Relaxed surfaces of CaZn11 (I41/amd)

Miller indices refer to the conventional cell with roughly a = 10.6 Å, c = 6.8 Å. A slab's termination, or an adsorbate's site, needn't be the most stable one. Unless it was free, the lattice is the bulk crystal's, which may come from another functional.

A (110) slab with H added as an adsorbate (8 Ca, 1 H and 88 Zn atoms), relaxed in RPBE with the first 50 atoms held:
97
Lattice="6.932 0 0 0 15.3182 0 0 0 30.3382" pbc="T T F"
Zn 2.599 9.574 6.352
Ca 6.065 9.574 6.546
Zn 3.903 7.195 6.761
Zn 1.296 11.952 6.761
Zn 4.442 4.613 7.152
Zn 0.757 14.535 7.152
Zn 6.394 6.43 7.327
Zn 5.737 12.718 7.327
Zn 1.985 5.304 7.379
Zn 3.214 13.843 7.379
Zn 6.83 3.915 7.974
Zn 5.301 15.233 7.974
Zn 1.634 7.733 8.075
Zn 3.565 11.415 8.075
Zn 0.437 1.377 8.584
Zn 4.762 2.452 8.584
Zn 3.934 8.892 8.882
Zn 1.265 10.256 8.882
Zn 2.951 0.546 9.105
Zn 2.248 3.283 9.105
Zn 6.404 8.198 9.471
Zn 5.727 10.95 9.471
Zn 0.807 5.768 10.056
Zn 4.392 13.38 10.056
Ca 4.269 5.787 10.201
Ca 0.929 13.361 10.201
Zn 5.705 0.56 10.637
Zn 6.426 3.27 10.637
Zn 2.182 8.222 10.745
Zn 3.017 10.926 10.745
Zn 1.268 1.283 11.223
Zn 3.931 2.547 11.223
Zn 4.674 8.925 11.483
Zn 0.525 10.222 11.483
Zn 1.751 3.858 11.855
Zn 3.448 15.29 11.855
Zn 6.916 7.673 12.056
Zn 5.215 11.475 12.056
Zn 6.439 5.095 12.576
Zn 2.215 6.401 12.637
Zn 2.984 12.747 12.637
Zn 5.692 14.053 12.576
Zn 3.958 4.392 13.202
Zn 1.241 14.756 13.202
Zn 4.704 7.083 13.355
Zn 0.495 12.065 13.355
Zn 2.599 1.915 13.843
Ca 6.065 1.915 13.81
Ca 2.599 9.574 14.028
Zn 6.065 9.574 13.996
Zn 1.244 4.427 14.471
Zn 3.963 14.733 14.481
Zn 0.484 7.105 14.64
Zn 4.711 12.044 14.637
Zn 5.678 5.095 15.2
Zn 6.458 14.048 15.193
Zn 2.968 6.407 15.258
Zn 2.226 12.745 15.265
Zn 1.748 0.008 15.758
Zn 3.453 3.825 15.773
Zn 5.211 7.634 15.995
Zn 6.909 11.517 16.003
Zn 1.217 2.561 16.307
Zn 3.988 1.259 16.359
Zn 0.461 8.944 16.621
Zn 4.722 10.209 16.635
Zn 6.484 0.575 17.046
Zn 5.661 3.248 17.067
Zn 2.952 8.225 17.207
Zn 2.225 10.931 17.222
Ca 4.399 13.452 17.649
Ca 0.799 5.695 17.653
Zn 4.257 5.716 17.786
Zn 0.918 13.435 17.796
Zn 2.247 0.557 18.345
Zn 2.946 3.275 18.342
Zn 5.712 8.207 18.74
Zn 6.395 10.932 18.764
Zn 4.75 1.234 18.921
Zn 0.487 2.584 18.921
Zn 1.282 9.024 19.263
Zn 3.894 10.09 19.272
Zn 0.081 0.056 19.7
Zn 5.111 3.752 19.727
Zn 3.36 7.559 19.864
Zn 1.818 11.537 19.898
Zn 5.46 6.172 20.449
Zn 2.25 14.059 20.44
Zn 2.926 5.04 20.474
Zn 6.678 12.956 20.494
Zn 0.977 6.871 20.713
Zn 4.224 12.218 20.722
Zn 4.742 14.802 20.985
Zn 0.45 4.289 21.098
Ca 2.676 1.896 21.27
Zn 6.147 1.947 21.403
H 4.816 0.918 22.18

A (110) slab with H added as an adsorbate (8 Ca, 1 H and 88 Zn atoms), relaxed in RPBE with the first 50 atoms held:
97
Lattice="6.932 0 0 0 15.3182 0 0 0 30.3382" pbc="T T F"
Zn 2.599 9.574 6.352
Ca 6.065 9.574 6.546
Zn 3.903 7.195 6.761
Zn 1.296 11.952 6.761
Zn 4.442 4.613 7.152
Zn 0.757 14.535 7.152
Zn 6.394 6.43 7.327
Zn 5.737 12.718 7.327
Zn 1.985 5.304 7.379
Zn 3.214 13.843 7.379
Zn 6.83 3.915 7.974
Zn 5.301 15.233 7.974
Zn 1.634 7.733 8.075
Zn 3.565 11.415 8.075
Zn 0.437 1.377 8.584
Zn 4.762 2.452 8.584
Zn 3.934 8.892 8.882
Zn 1.265 10.256 8.882
Zn 2.951 0.546 9.105
Zn 2.248 3.283 9.105
Zn 6.404 8.198 9.471
Zn 5.727 10.95 9.471
Zn 0.807 5.768 10.056
Zn 4.392 13.38 10.056
Ca 4.269 5.787 10.201
Ca 0.929 13.361 10.201
Zn 5.705 0.56 10.637
Zn 6.426 3.27 10.637
Zn 2.182 8.222 10.745
Zn 3.017 10.926 10.745
Zn 1.268 1.283 11.223
Zn 3.931 2.547 11.223
Zn 4.674 8.925 11.483
Zn 0.525 10.222 11.483
Zn 1.751 3.858 11.855
Zn 3.448 15.29 11.855
Zn 6.916 7.673 12.056
Zn 5.215 11.475 12.056
Zn 6.439 5.095 12.576
Zn 2.215 6.401 12.637
Zn 2.984 12.747 12.637
Zn 5.692 14.053 12.576
Zn 3.958 4.392 13.202
Zn 1.241 14.756 13.202
Zn 4.704 7.083 13.355
Zn 0.495 12.065 13.355
Zn 2.599 1.915 13.843
Ca 6.065 1.915 13.81
Ca 2.599 9.574 14.028
Zn 6.065 9.574 13.996
Zn 1.23 4.414 14.482
Zn 3.966 14.746 14.48
Zn 0.477 7.087 14.626
Zn 4.707 12.045 14.641
Zn 5.676 5.085 15.196
Zn 2.958 6.395 15.243
Zn 6.456 14.058 15.196
Zn 2.229 12.747 15.261
Zn 1.759 0.011 15.784
Zn 3.447 3.818 15.773
Zn 5.208 7.611 15.986
Zn 6.908 11.509 15.99
Zn 3.992 1.281 16.358
Zn 1.213 2.576 16.351
Zn 0.47 8.938 16.574
Zn 4.726 10.187 16.621
Zn 6.479 0.569 17.065
Zn 5.639 3.293 17.11
Zn 2.952 8.209 17.193
Zn 2.231 10.903 17.197
Ca 4.406 13.432 17.636
Ca 0.796 5.713 17.696
Zn 4.214 5.74 17.8
Zn 0.95 13.408 17.772
Zn 2.293 0.53 18.361
Zn 2.948 3.306 18.393
Zn 5.689 8.134 18.683
Zn 6.391 10.877 18.736
Zn 0.471 2.512 18.906
Zn 4.749 1.274 18.952
Zn 1.246 8.977 19.212
Zn 3.886 10.056 19.254
Zn 0.101 0.022 19.715
Zn 5.121 3.828 19.797
Zn 3.306 7.56 19.859
Zn 1.816 11.505 19.86
Zn 6.671 12.927 20.402
Zn 2.277 14.037 20.448
Zn 2.885 5.066 20.551
Zn 5.373 6.23 20.65
Zn 0.923 6.887 20.748
Zn 4.217 12.218 20.659
Zn 0.49 4.18 20.971
Zn 4.761 14.816 21.022
Ca 2.615 1.861 21.291
Zn 6.074 1.864 21.445
H 6.468 7.007 21.808

A (110) slab with CO added as an adsorbate (1 C, 8 Ca, 1 O and 88 Zn atoms), relaxed in RPBE with the first 50 atoms held:
98
Lattice="6.932 0 0 0 15.3182 0 0 0 30.3382" pbc="T T F"
Zn 2.599 9.574 6.352
Ca 6.065 9.574 6.546
Zn 3.903 7.195 6.761
Zn 1.296 11.952 6.761
Zn 4.442 4.613 7.152
Zn 0.757 14.535 7.152
Zn 6.394 6.43 7.327
Zn 5.737 12.718 7.327
Zn 1.985 5.304 7.379
Zn 3.214 13.843 7.379
Zn 6.83 3.915 7.974
Zn 5.301 15.233 7.974
Zn 1.634 7.733 8.075
Zn 3.565 11.415 8.075
Zn 0.437 1.377 8.584
Zn 4.762 2.452 8.584
Zn 3.934 8.892 8.882
Zn 1.265 10.256 8.882
Zn 2.951 0.546 9.105
Zn 2.248 3.283 9.105
Zn 6.404 8.198 9.471
Zn 5.727 10.95 9.471
Zn 0.807 5.768 10.056
Zn 4.392 13.38 10.056
Ca 4.269 5.787 10.201
Ca 0.929 13.361 10.201
Zn 5.705 0.56 10.637
Zn 6.426 3.27 10.637
Zn 2.182 8.222 10.745
Zn 3.017 10.926 10.745
Zn 1.268 1.283 11.223
Zn 3.931 2.547 11.223
Zn 4.674 8.925 11.483
Zn 0.525 10.222 11.483
Zn 1.751 3.858 11.855
Zn 3.448 15.29 11.855
Zn 6.916 7.673 12.056
Zn 5.215 11.475 12.056
Zn 6.439 5.095 12.576
Zn 2.215 6.401 12.637
Zn 2.984 12.747 12.637
Zn 5.692 14.053 12.576
Zn 3.958 4.392 13.202
Zn 1.241 14.756 13.202
Zn 4.704 7.083 13.355
Zn 0.495 12.065 13.355
Zn 2.599 1.915 13.843
Ca 6.065 1.915 13.81
Ca 2.599 9.574 14.028
Zn 6.065 9.574 13.996
Zn 1.236 4.395 14.488
Zn 3.952 14.738 14.472
Zn 0.491 7.09 14.628
Zn 4.715 12.054 14.622
Zn 5.678 5.077 15.199
Zn 6.447 14.067 15.197
Zn 2.975 6.384 15.26
Zn 2.23 12.749 15.253
Zn 1.743 0.012 15.783
Zn 3.456 3.794 15.761
Zn 5.224 7.623 15.988
Zn 6.918 11.517 15.971
Zn 3.989 1.252 16.344
Zn 1.203 2.57 16.404
Zn 0.48 8.938 16.602
Zn 4.737 10.197 16.584
Zn 6.482 0.572 17.111
Zn 5.653 3.243 17.097
Zn 2.972 8.207 17.197
Zn 2.245 10.916 17.174
Ca 0.799 5.7 17.636
Ca 4.388 13.437 17.619
Zn 4.293 5.703 17.748
Zn 0.942 13.431 17.763
Zn 2.242 0.556 18.365
Zn 2.953 3.244 18.351
Zn 5.744 8.231 18.739
Zn 6.422 10.957 18.691
Zn 4.72 1.237 18.951
Zn 0.468 2.627 19.053
Zn 1.311 9.082 19.222
Zn 3.926 10.136 19.201
Zn 5.098 3.775 19.724
Zn 0.109 0.09 19.785
Zn 1.836 11.569 19.837
Zn 3.39 7.672 19.902
Zn 2.919 5.139 20.28
Zn 5.435 6.202 20.429
Zn 6.678 12.958 20.428
Zn 2.258 14.059 20.449
Zn 0.971 6.973 20.619
Zn 4.223 12.228 20.667
Zn 0.422 4.472 21.05
Zn 4.726 14.766 20.982
Ca 2.633 1.902 21.345
Zn 5.862 1.806 21.466
C 0.381 2.923 22.49
O 1.274 2.503 23.224

A (110) slab with CO added as an adsorbate (1 C, 8 Ca, 1 O and 88 Zn atoms), relaxed in RPBE with the first 50 atoms held:
98
Lattice="6.932 0 0 0 15.3182 0 0 0 30.3382" pbc="T T F"
Zn 2.599 9.574 6.352
Ca 6.065 9.574 6.546
Zn 3.903 7.195 6.761
Zn 1.296 11.952 6.761
Zn 4.442 4.613 7.152
Zn 0.757 14.535 7.152
Zn 6.394 6.43 7.327
Zn 5.737 12.718 7.327
Zn 1.985 5.304 7.379
Zn 3.214 13.843 7.379
Zn 6.83 3.915 7.974
Zn 5.301 15.233 7.974
Zn 1.634 7.733 8.075
Zn 3.565 11.415 8.075
Zn 0.437 1.377 8.584
Zn 4.762 2.452 8.584
Zn 3.934 8.892 8.882
Zn 1.265 10.256 8.882
Zn 2.951 0.546 9.105
Zn 2.248 3.283 9.105
Zn 6.404 8.198 9.471
Zn 5.727 10.95 9.471
Zn 0.807 5.768 10.056
Zn 4.392 13.38 10.056
Ca 4.269 5.787 10.201
Ca 0.929 13.361 10.201
Zn 5.705 0.56 10.637
Zn 6.426 3.27 10.637
Zn 2.182 8.222 10.745
Zn 3.017 10.926 10.745
Zn 1.268 1.283 11.223
Zn 3.931 2.547 11.223
Zn 4.674 8.925 11.483
Zn 0.525 10.222 11.483
Zn 1.751 3.858 11.855
Zn 3.448 15.29 11.855
Zn 6.916 7.673 12.056
Zn 5.215 11.475 12.056
Zn 6.439 5.095 12.576
Zn 2.215 6.401 12.637
Zn 2.984 12.747 12.637
Zn 5.692 14.053 12.576
Zn 3.958 4.392 13.202
Zn 1.241 14.756 13.202
Zn 4.704 7.083 13.355
Zn 0.495 12.065 13.355
Zn 2.599 1.915 13.843
Ca 6.065 1.915 13.81
Ca 2.599 9.574 14.028
Zn 6.065 9.574 13.996
Zn 1.238 4.41 14.479
Zn 3.962 14.737 14.478
Zn 0.488 7.099 14.635
Zn 4.712 12.047 14.633
Zn 5.679 5.091 15.195
Zn 6.453 14.057 15.195
Zn 2.971 6.4 15.257
Zn 2.229 12.746 15.256
Zn 1.749 0.007 15.778
Zn 3.451 3.82 15.777
Zn 5.217 7.63 15.989
Zn 6.914 11.516 15.989
Zn 3.989 1.264 16.348
Zn 1.211 2.562 16.349
Zn 0.467 8.943 16.614
Zn 4.732 10.203 16.614
Zn 6.481 0.568 17.082
Zn 5.653 3.257 17.079
Zn 2.96 8.224 17.202
Zn 2.238 10.92 17.198
Ca 0.801 5.704 17.637
Ca 4.396 13.441 17.634
Zn 4.256 5.724 17.777
Zn 0.944 13.427 17.777
Zn 2.26 0.546 18.357
Zn 2.937 3.277 18.353
Zn 5.719 8.216 18.743
Zn 6.408 10.931 18.742
Zn 4.729 1.235 18.949
Zn 0.473 2.591 18.954
Zn 1.293 9.043 19.256
Zn 3.902 10.107 19.252
Zn 5.092 3.764 19.738
Zn 0.104 0.076 19.756
Zn 3.359 7.587 19.867
Zn 1.834 11.567 19.857
Zn 5.441 6.187 20.447
Zn 6.682 12.965 20.439
Zn 2.909 5.067 20.461
Zn 2.283 14.082 20.476
Zn 0.962 6.889 20.68
Zn 4.229 12.258 20.682
Zn 4.77 14.84 21.049
Zn 0.42 4.302 21.052
Ca 2.614 1.92 21.324
Zn 6.043 1.924 21.458
C 3.399 3.051 23.567
O 3.724 3.607 24.514

A (110) slab (8 Ca and 88 Zn atoms), relaxed in RPBE with the first 50 atoms held:
96
Lattice="6.932 0 0 0 15.3182 0 0 0 30.3382" pbc="T T F"
Zn 2.599 9.574 6.352
Ca 6.065 9.574 6.546
Zn 3.903 7.195 6.761
Zn 1.296 11.952 6.761
Zn 4.442 4.613 7.152
Zn 0.757 14.535 7.152
Zn 6.394 6.43 7.327
Zn 5.737 12.718 7.327
Zn 1.985 5.304 7.379
Zn 3.214 13.843 7.379
Zn 6.83 3.915 7.974
Zn 5.301 15.233 7.974
Zn 1.634 7.733 8.075
Zn 3.565 11.415 8.075
Zn 0.437 1.377 8.584
Zn 4.762 2.452 8.584
Zn 3.934 8.892 8.882
Zn 1.265 10.256 8.882
Zn 2.951 0.546 9.105
Zn 2.248 3.283 9.105
Zn 6.404 8.198 9.471
Zn 5.727 10.95 9.471
Zn 0.807 5.768 10.056
Zn 4.392 13.38 10.056
Ca 4.269 5.787 10.201
Ca 0.929 13.361 10.201
Zn 5.705 0.56 10.637
Zn 6.426 3.27 10.637
Zn 2.182 8.222 10.745
Zn 3.017 10.926 10.745
Zn 1.268 1.283 11.223
Zn 3.931 2.547 11.223
Zn 4.674 8.925 11.483
Zn 0.525 10.222 11.483
Zn 1.751 3.858 11.855
Zn 3.448 15.29 11.855
Zn 6.916 7.673 12.056
Zn 5.215 11.475 12.056
Zn 6.439 5.095 12.576
Zn 2.215 6.401 12.637
Zn 2.984 12.747 12.637
Zn 5.692 14.053 12.576
Zn 3.958 4.392 13.202
Zn 1.241 14.756 13.202
Zn 4.704 7.083 13.355
Zn 0.495 12.065 13.355
Zn 2.599 1.915 13.843
Ca 6.065 1.915 13.81
Ca 2.599 9.574 14.028
Zn 6.065 9.574 13.996
Zn 1.238 4.411 14.479
Zn 3.961 14.736 14.479
Zn 0.488 7.101 14.636
Zn 4.711 12.046 14.636
Zn 5.678 5.093 15.194
Zn 6.453 14.054 15.194
Zn 2.971 6.402 15.258
Zn 2.228 12.746 15.258
Zn 1.749 0.007 15.778
Zn 3.45 3.822 15.778
Zn 5.216 7.633 15.991
Zn 6.914 11.515 15.991
Zn 3.99 1.267 16.347
Zn 1.209 2.562 16.348
Zn 0.467 8.943 16.621
Zn 4.731 10.205 16.62
Zn 6.48 0.567 17.079
Zn 5.651 3.262 17.078
Zn 2.961 8.226 17.204
Zn 2.237 10.922 17.204
Ca 0.801 5.704 17.638
Ca 4.397 13.443 17.638
Zn 4.258 5.719 17.782
Zn 0.94 13.429 17.781
Zn 2.26 0.547 18.356
Zn 2.938 3.282 18.356
Zn 5.721 8.216 18.749
Zn 6.409 10.931 18.748
Zn 4.731 1.235 18.947
Zn 0.467 2.594 18.947
Zn 1.295 9.041 19.264
Zn 3.902 10.107 19.263
Zn 0.101 0.078 19.755
Zn 5.096 3.751 19.754
Zn 3.361 7.576 19.864
Zn 1.836 11.571 19.863
Zn 5.449 6.178 20.442
Zn 6.68 12.97 20.441
Zn 2.913 5.056 20.48
Zn 2.284 14.091 20.479
Zn 0.967 6.88 20.687
Zn 4.229 12.267 20.688
Zn 0.427 4.29 21.075
Zn 4.769 14.857 21.074
Ca 2.599 1.915 21.288
Zn 6.065 1.916 21.483

A (210) slab (8 Ca and 88 Zn atoms), relaxed in RPBE:
96
Lattice="6.932 0 0 0 24.2202 0 0 0 24.7081" pbc="T T F"
Zn 3.694 0.58 7.729
Zn 0.641 7.668 8.098
Zn 2.762 19.75 8.202
Zn 5.73 23.293 8.441
Zn 0.181 10.223 8.526
Zn 4.612 11.166 8.512
Zn 2.371 2.526 8.634
Zn 1.19 5.016 8.552
Zn 3.13 6.917 8.619
Zn 2.226 17.111 8.599
Zn 5.142 8.534 8.676
Zn 2.145 12.102 8.726
Zn 0.288 19.008 8.724
Zn 3.209 22.285 8.655
Zn 1.285 24.177 8.748
Zn 5.683 5.943 8.79
Zn 2.658 9.458 8.829
Zn 1.097 14.506 8.782
Zn 4.681 18.01 8.756
Zn 5.19 20.632 8.758
Ca 6.066 2.442 8.874
Ca 4.248 14.56 8.919
Zn 0.713 21.554 9.052
Zn 6.747 16.642 9.572
Zn 3.604 4.64 9.653
Zn 6.472 12.434 9.829
Zn 4.08 0.195 10.373
Zn 1.328 3.806 10.939
Zn 5.767 9.837 11.023
Zn 3.954 11.947 10.989
Zn 2.152 15.93 10.996
Zn 6.564 23.948 11.02
Zn 1.803 1.195 11.141
Zn 1.314 10.667 11.071
Zn 5.778 4.709 11.225
Ca 0.984 7.278 11.204
Zn 4.514 7.256 11.158
Zn 1.667 13.279 11.225
Zn 4.638 16.83 11.238
Zn 5.94 19.459 11.205
Zn 4.686 21.902 11.152
Zn 2.141 22.73 11.221
Zn 4.004 2.624 11.314
Zn 6.35 14.669 11.282
Ca 2.579 19.396 11.368
Zn 3.452 9.633 12.141
Zn 6.533 2.147 12.27
Zn 3.84 14.254 12.338
Zn 3.068 5.119 12.438
Zn 0.374 17.232 12.37
Zn 6.918 21.854 12.567
Ca 6.044 12.09 13.34
Zn 0.538 4.642 13.394
Zn 2.884 16.817 13.426
Zn 1.048 0.011 13.55
Zn 2.312 2.557 13.483
Zn 5.607 8.756 13.487
Zn 2.474 12.027 13.504
Zn 1.172 14.656 13.47
Zn 5.133 18.207 13.483
Ca 4.45 24.208 13.504
Zn 5.269 6.071 13.567
Zn 1.22 9.584 13.556
Zn 4.78 20.819 13.637
Zn 3.098 7.539 13.688
Zn 5.618 15.556 13.712
Zn 0.488 19.54 13.719
Zn 2.301 21.649 13.686
Zn 4.794 3.46 13.769
Zn 0.614 7.071 14.335
Zn 3.006 19.052 14.879
Zn 0.138 2.626 15.055
Zn 3.281 14.845 15.137
Zn 4.179 9.933 15.656
Ca 2.6 4.824 15.834
Ca 0.782 16.926 15.789
Zn 2.218 1.323 15.918
Zn 4.563 16.98 15.926
Zn 6.124 22.028 15.879
Zn 4.751 7.309 15.961
Zn 1.724 10.854 15.95
Zn 3.754 12.479 15.984
Zn 1.215 13.477 15.952
Zn 5.611 19.384 15.982
Zn 1.676 22.953 16.033
Zn 6.596 0.349 16.089
Zn 5.837 4.74 16.074
Zn 6.675 9.201 16.053
Zn 5.692 14.375 16.109
Zn 4.656 2.251 16.156
Zn 1.146 20.32 16.196
Zn 3.647 21.263 16.182
Zn 2.265 8.193 16.267
Zn 6.228 11.736 16.506
Zn 4.107 23.818 16.61
Zn 0.228 6.686 16.979

A (210) slab with H added as an adsorbate (8 Ca, 1 H and 88 Zn atoms), relaxed in RPBE with the first 49 atoms held:
97
Lattice="6.932 0 0 0 24.2202 0 0 0 24.7081" pbc="T T F"
Zn 3.694 0.58 6.479
Zn 0.641 7.668 6.848
Zn 2.762 19.75 6.952
Zn 5.73 23.293 7.191
Zn 1.19 5.016 7.302
Zn 0.181 10.223 7.276
Zn 4.612 11.166 7.262
Zn 2.226 17.111 7.349
Zn 2.371 2.526 7.384
Zn 3.13 6.917 7.369
Zn 5.142 8.534 7.426
Zn 3.209 22.285 7.405
Zn 5.683 5.943 7.54
Zn 2.145 12.102 7.476
Zn 1.097 14.506 7.532
Zn 4.681 18.01 7.506
Zn 0.288 19.008 7.474
Zn 5.19 20.632 7.508
Zn 1.285 24.177 7.498
Ca 6.066 2.442 7.624
Zn 2.658 9.458 7.579
Ca 4.248 14.56 7.669
Zn 0.713 21.554 7.802
Zn 6.747 16.642 8.322
Zn 3.604 4.64 8.403
Zn 6.472 12.434 8.579
Zn 4.08 0.195 9.123
Zn 1.328 3.806 9.689
Zn 3.954 11.947 9.739
Zn 2.152 15.93 9.746
Zn 5.767 9.837 9.773
Zn 1.314 10.667 9.821
Zn 6.564 23.948 9.77
Zn 1.803 1.195 9.891
Zn 4.514 7.256 9.908
Zn 4.686 21.902 9.902
Zn 5.778 4.709 9.975
Ca 0.984 7.278 9.954
Zn 1.667 13.279 9.975
Zn 6.35 14.669 10.032
Zn 4.638 16.83 9.988
Zn 5.94 19.459 9.955
Zn 2.141 22.73 9.971
Zn 4.004 2.624 10.064
Ca 2.579 19.396 10.118
Zn 3.452 9.633 10.891
Zn 6.533 2.147 11.02
Zn 3.84 14.254 11.088
Zn 6.918 21.854 11.317
Zn 0.371 17.236 11.121
Zn 3.046 5.112 11.203
Ca 6.044 12.095 12.096
Zn 2.293 2.569 12.246
Zn 0.543 4.647 12.163
Zn 5.296 6.11 12.212
Zn 1.17 14.671 12.213
Zn 2.885 16.829 12.17
Zn 5.125 18.222 12.226
Ca 4.437 24.215 12.244
Zn 1.047 0.024 12.296
Zn 5.627 8.771 12.256
Zn 1.224 9.583 12.296
Zn 2.466 12.048 12.256
Zn 3.11 7.513 12.428
Zn 4.78 20.829 12.397
Zn 2.302 21.65 12.434
Zn 4.762 3.475 12.479
Zn 5.61 15.563 12.465
Zn 0.478 19.545 12.476
Zn 0.624 7.068 13.126
Zn 2.997 19.064 13.624
Zn 0.098 2.65 13.813
Zn 3.288 14.862 13.874
Zn 4.223 9.986 14.349
Ca 0.784 16.936 14.542
Zn 5.685 4.791 14.64
Zn 6.112 22.037 14.591
Zn 2.175 1.326 14.667
Zn 4.743 7.323 14.717
Zn 1.733 10.906 14.67
Zn 3.774 12.511 14.739
Zn 1.225 13.512 14.706
Zn 4.565 17 14.675
Zn 5.602 19.393 14.742
Zn 6.56 0.359 14.817
Ca 2.476 4.848 14.759
Zn 1.655 22.956 14.791
Zn 4.601 2.273 14.873
Zn 2.279 8.305 14.863
Zn 6.693 9.213 14.869
Zn 5.699 14.403 14.88
Zn 1.133 20.329 14.945
Zn 3.636 21.265 14.934
Zn 6.246 11.76 15.269
Zn 4.078 23.823 15.349
Zn 0.162 6.741 15.714
H 1.161 5.778 16.572

A (210) slab with H added as an adsorbate (8 Ca, 1 H and 88 Zn atoms), relaxed in RPBE with the first 49 atoms held:
97
Lattice="6.932 0 0 0 24.2202 0 0 0 24.7081" pbc="T T F"
Zn 3.694 0.58 6.479
Zn 0.641 7.668 6.848
Zn 2.762 19.75 6.952
Zn 5.73 23.293 7.191
Zn 1.19 5.016 7.302
Zn 0.181 10.223 7.276
Zn 4.612 11.166 7.262
Zn 2.226 17.111 7.349
Zn 2.371 2.526 7.384
Zn 3.13 6.917 7.369
Zn 5.142 8.534 7.426
Zn 3.209 22.285 7.405
Zn 5.683 5.943 7.54
Zn 2.145 12.102 7.476
Zn 1.097 14.506 7.532
Zn 4.681 18.01 7.506
Zn 0.288 19.008 7.474
Zn 5.19 20.632 7.508
Zn 1.285 24.177 7.498
Ca 6.066 2.442 7.624
Zn 2.658 9.458 7.579
Ca 4.248 14.56 7.669
Zn 0.713 21.554 7.802
Zn 6.747 16.642 8.322
Zn 3.604 4.64 8.403
Zn 6.472 12.434 8.579
Zn 4.08 0.195 9.123
Zn 1.328 3.806 9.689
Zn 3.954 11.947 9.739
Zn 2.152 15.93 9.746
Zn 5.767 9.837 9.773
Zn 1.314 10.667 9.821
Zn 6.564 23.948 9.77
Zn 1.803 1.195 9.891
Zn 4.514 7.256 9.908
Zn 4.686 21.902 9.902
Zn 5.778 4.709 9.975
Ca 0.984 7.278 9.954
Zn 1.667 13.279 9.975
Zn 6.35 14.669 10.032
Zn 4.638 16.83 9.988
Zn 5.94 19.459 9.955
Zn 2.141 22.73 9.971
Zn 4.004 2.624 10.064
Ca 2.579 19.396 10.118
Zn 3.452 9.633 10.891
Zn 6.533 2.147 11.02
Zn 3.84 14.254 11.088
Zn 6.918 21.854 11.317
Zn 0.369 17.236 11.119
Zn 3.101 5.127 11.168
Zn 0.568 4.668 12.12
Ca 6.035 12.093 12.088
Zn 2.298 2.585 12.249
Zn 5.603 8.744 12.243
Zn 1.166 14.661 12.215
Zn 2.876 16.818 12.176
Zn 5.115 18.216 12.225
Zn 1.025 0.017 12.279
Ca 4.435 0.035 12.268
Zn 1.217 9.592 12.295
Zn 2.448 12.039 12.254
Zn 5.279 6.038 12.393
Zn 3.115 7.534 12.433
Zn 4.768 20.834 12.398
Zn 2.297 21.656 12.442
Zn 4.808 3.45 12.49
Zn 5.609 15.566 12.46
Zn 0.468 19.542 12.468
Zn 0.633 7.101 13.067
Zn 2.99 19.062 13.624
Zn 0.102 2.662 13.79
Zn 3.273 14.841 13.879
Zn 4.165 9.926 14.355
Ca 0.773 16.931 14.54
Zn 6.094 22.033 14.547
Zn 2.136 1.236 14.579
Ca 2.6 4.807 14.618
Zn 4.75 7.322 14.734
Zn 1.716 10.847 14.697
Zn 3.749 12.472 14.731
Zn 1.21 13.473 14.697
Zn 4.549 16.98 14.663
Zn 5.586 19.379 14.743
Zn 4.573 2.179 14.839
Zn 6.669 9.194 14.8
Zn 1.633 22.911 14.814
Zn 6.56 0.356 14.867
Zn 5.836 4.722 14.949
Zn 5.686 14.371 14.851
Zn 1.108 20.303 14.942
Zn 2.266 8.181 14.991
Zn 3.627 21.234 14.966
Zn 6.224 11.724 15.248
Zn 4.06 23.778 15.368
H 4.403 3.696 15.738
Zn 0.223 6.695 15.723

A (210) slab with H added as an adsorbate (8 Ca, 1 H and 88 Zn atoms), relaxed in RPBE with the first 49 atoms held:
97
Lattice="6.932 0 0 0 24.2202 0 0 0 24.7081" pbc="T T F"
Zn 3.694 0.58 6.479
Zn 0.641 7.668 6.848
Zn 2.762 19.75 6.952
Zn 5.73 23.293 7.191
Zn 1.19 5.016 7.302
Zn 0.181 10.223 7.276
Zn 4.612 11.166 7.262
Zn 2.226 17.111 7.349
Zn 2.371 2.526 7.384
Zn 3.13 6.917 7.369
Zn 5.142 8.534 7.426
Zn 3.209 22.285 7.405
Zn 5.683 5.943 7.54
Zn 2.145 12.102 7.476
Zn 1.097 14.506 7.532
Zn 4.681 18.01 7.506
Zn 0.288 19.008 7.474
Zn 5.19 20.632 7.508
Zn 1.285 24.177 7.498
Ca 6.066 2.442 7.624
Zn 2.658 9.458 7.579
Ca 4.248 14.56 7.669
Zn 0.713 21.554 7.802
Zn 6.747 16.642 8.322
Zn 3.604 4.64 8.403
Zn 6.472 12.434 8.579
Zn 4.08 0.195 9.123
Zn 1.328 3.806 9.689
Zn 3.954 11.947 9.739
Zn 2.152 15.93 9.746
Zn 5.767 9.837 9.773
Zn 1.314 10.667 9.821
Zn 6.564 23.948 9.77
Zn 1.803 1.195 9.891
Zn 4.514 7.256 9.908
Zn 4.686 21.902 9.902
Zn 5.778 4.709 9.975
Ca 0.984 7.278 9.954
Zn 1.667 13.279 9.975
Zn 6.35 14.669 10.032
Zn 4.638 16.83 9.988
Zn 5.94 19.459 9.955
Zn 2.141 22.73 9.971
Zn 4.004 2.624 10.064
Ca 2.579 19.396 10.118
Zn 3.452 9.633 10.891
Zn 6.533 2.147 11.02
Zn 3.84 14.254 11.088
Zn 6.918 21.854 11.317
Zn 0.367 17.238 11.119
Zn 3.085 5.119 11.186
Zn 0.585 4.645 12.133
Ca 6.042 12.091 12.084
Zn 5.624 8.758 12.239
Zn 2.46 12.038 12.249
Zn 1.168 14.659 12.216
Zn 2.878 16.815 12.172
Zn 5.113 18.214 12.223
Zn 0.995 24.213 12.247
Ca 4.435 0.045 12.27
Zn 2.314 2.574 12.264
Zn 5.3 6.083 12.277
Zn 1.233 9.587 12.306
Zn 4.764 20.834 12.406
Zn 4.807 3.46 12.518
Zn 3.12 7.535 12.45
Zn 5.614 15.564 12.457
Zn 0.462 19.547 12.473
Zn 2.296 21.665 12.454
Zn 0.646 7.084 13.097
Zn 2.986 19.052 13.615
Zn 0.088 2.603 13.795
Zn 3.284 14.839 13.871
Zn 4.198 9.935 14.341
Zn 2.119 1.131 14.491
Ca 0.779 16.92 14.542
Zn 6.057 4.855 14.644
Zn 6.072 21.993 14.587
Ca 2.669 4.791 14.671
Zn 4.806 7.322 14.709
Zn 1.748 10.854 14.702
Zn 3.771 12.475 14.722
Zn 1.228 13.476 14.699
Zn 4.556 16.966 14.669
Zn 5.58 19.352 14.746
Zn 6.703 9.212 14.798
Zn 5.699 14.37 14.848
Zn 6.532 0.317 14.872
Zn 4.571 2.182 14.87
Zn 1.601 22.852 14.878
Zn 2.322 8.193 15.018
Zn 1.097 20.26 14.956
Zn 3.611 21.19 14.991
Zn 6.247 11.733 15.247
Zn 4.042 23.737 15.336
Zn 0.285 6.76 15.788
H 3.927 3.293 15.92
